Relaxed structures: Fm-3m Yb(110) on P-4m2 HgCdTe2(100) [zincblende (110)]

3 cells of Yb(110) on 2 of HgCdTe2(100), with [1-1-2] along [001]; the film is strained by +0.1% and −0.5% in the plane and +0.1% along its normal. The learned potential PET-MAD placed the film on the substrate, for up to three pairs of terminations. DFT then relaxed up to 6 Å on each side of the interface, with the rest of the substrate held and the rest of the film rigid, and the same atoms of each slab alone.

The interface (Cd10Hg10Te20Yb21), relaxed in r2SCAN+rVV10:
61
Lattice="0 6.5552 0 -9.2178 0 0 0 0 48" pbc="T T F"
Te -9.214 1.51 6.78
Te -4.606 1.51 6.78
Cd -6.91 2.846 7.601
Cd -2.301 2.846 7.601
Hg -9.215 0.12 9.204
Hg -4.606 0.12 9.204
Te -6.912 4.975 9.372
Te -2.304 4.975 9.372
Te -4.609 1.646 11.626
Te 0 1.646 11.626
Cd -6.913 3.278 11.626
Cd -2.304 3.278 11.626
Hg -4.609 0 13.93
Hg 0 0 13.93
Te -6.913 4.909 13.93
Te -2.304 4.909 13.93
Te -4.609 1.646 16.235
Te 0 1.646 16.235
Cd -6.913 3.278 16.235
Cd -2.304 3.278 16.235
Hg -4.609 0 18.539
Hg 0 0 18.539
Te -6.913 4.909 18.539
Te -2.304 4.909 18.539
Te -4.609 1.646 20.844
Te 0 1.646 20.844
Cd -6.913 3.278 20.844
Cd -2.304 3.278 20.844
Hg -4.609 0 23.148
Hg 0 0 23.148
Te -6.913 4.909 23.148
Te -2.304 4.909 23.148
Cd -2.349 3.023 25.325
Cd -6.886 3.236 25.347
Te -4.706 1.462 25.605
Te -9.126 1.525 25.715
Te -2.353 5.229 27.024
Yb -6.825 0.885 27.914
Te -6.788 4.221 28.355
Yb -0.634 3.329 28.614
Hg -3.673 1.842 28.889
Hg -0.661 0.203 29.034
Yb -3.955 5.269 29.535
Yb -5.577 2.638 31.101
Yb -8.066 5.548 31.111
Yb -2.154 1.229 31.397
Yb -2.141 4.374 32.888
Yb -8.356 2.135 33.136
Yb -5.192 6.308 33.111
Yb -2.15 0.983 34.793
Yb -5.222 3.168 34.793
Yb -8.295 5.353 34.793
Yb -8.297 2.073 36.81
Yb -2.152 4.258 36.81
Yb -5.224 6.443 36.81
Yb -2.155 0.977 38.739
Yb -5.228 3.162 38.739
Yb -8.3 5.347 38.739
Yb -8.299 2.068 40.716
Yb -2.154 4.253 40.716
Yb -5.226 6.438 40.716

The strained slab of Fm-3m Yb(110) alone (Yb21), relaxed in r2SCAN+rVV10:
21
Lattice="0 6.5552 0 -9.2178 0 0 0 0 25.6" pbc="T T F"
Yb -8.32 2.108 7.365
Yb -2.174 4.293 7.365
Yb -5.247 6.479 7.365
Yb -2.175 1.016 9.194
Yb -5.247 3.201 9.194
Yb -8.32 5.386 9.194
Yb -8.32 2.109 10.998
Yb -2.175 4.294 10.998
Yb -5.247 6.479 10.998
Yb -2.174 1.017 12.788
Yb -5.247 3.202 12.788
Yb -8.319 5.387 12.788
Yb -8.321 2.107 14.805
Yb -2.176 4.292 14.805
Yb -5.249 6.477 14.805
Yb -2.179 1.011 16.734
Yb -5.252 3.196 16.734
Yb -8.324 5.381 16.734
Yb -8.323 2.103 18.711
Yb -2.178 4.288 18.711
Yb -5.25 6.473 18.711

The interface (Cd10Hg10Te20Yb21), relaxed in r2SCAN+rVV10:
61
Lattice="0 6.5552 0 -9.2178 0 0 0 0 48" pbc="T T F"
Te -6.916 4.779 6.786
Te -2.307 4.779 6.786
Hg -4.61 6.106 7.584
Hg -0.001 6.106 7.584
Cd -6.911 3.359 9.226
Cd -2.302 3.359 9.226
Te -9.216 1.704 9.328
Te -4.607 1.704 9.328
Hg -4.609 0 11.608
Hg 0 0 11.608
Te -6.913 4.909 11.608
Te -2.304 4.909 11.608
Te -4.609 1.646 13.913
Te 0 1.646 13.913
Cd -6.913 3.278 13.913
Cd -2.304 3.278 13.913
Hg -4.609 0 16.217
Hg 0 0 16.217
Te -6.913 4.909 16.217
Te -2.304 4.909 16.217
Te -4.609 1.646 18.522
Te 0 1.646 18.522
Cd -6.913 3.278 18.522
Cd -2.304 3.278 18.522
Hg -4.609 0 20.826
Hg 0 0 20.826
Te -6.913 4.909 20.826
Te -2.304 4.909 20.826
Te -4.609 1.646 23.131
Te 0 1.646 23.131
Cd -6.913 3.278 23.131
Cd -2.304 3.278 23.131
Hg -4.587 6.229 25.22
Hg -9.156 6.381 25.202
Te -2.231 4.662 25.633
Te -6.948 4.624 25.674
Te -4.615 1.679 27.199
Yb -9.199 4.537 27.847
Te -9.139 1.262 28.336
Cd -3.205 3.807 28.734
Cd -5.773 5.63 28.69
Yb -2.802 0.369 29.248
Yb -6.449 2.521 29.425
Yb -1.125 2.814 31.039
Yb -7.895 6.264 31.001
Yb -4.505 4.65 31.376
Yb -4.51 1.345 32.76
Yb -1.501 5.805 33.039
Yb -7.525 3.363 33.066
Yb -7.579 0.215 34.725
Yb -1.434 2.4 34.725
Yb -4.507 4.585 34.725
Yb -4.509 1.305 36.742
Yb -7.582 3.49 36.742
Yb -1.436 5.675 36.742
Yb -7.585 0.209 38.671
Yb -1.439 2.394 38.671
Yb -4.512 4.58 38.671
Yb -4.511 1.301 40.648
Yb -7.583 3.486 40.648
Yb -1.438 5.671 40.648
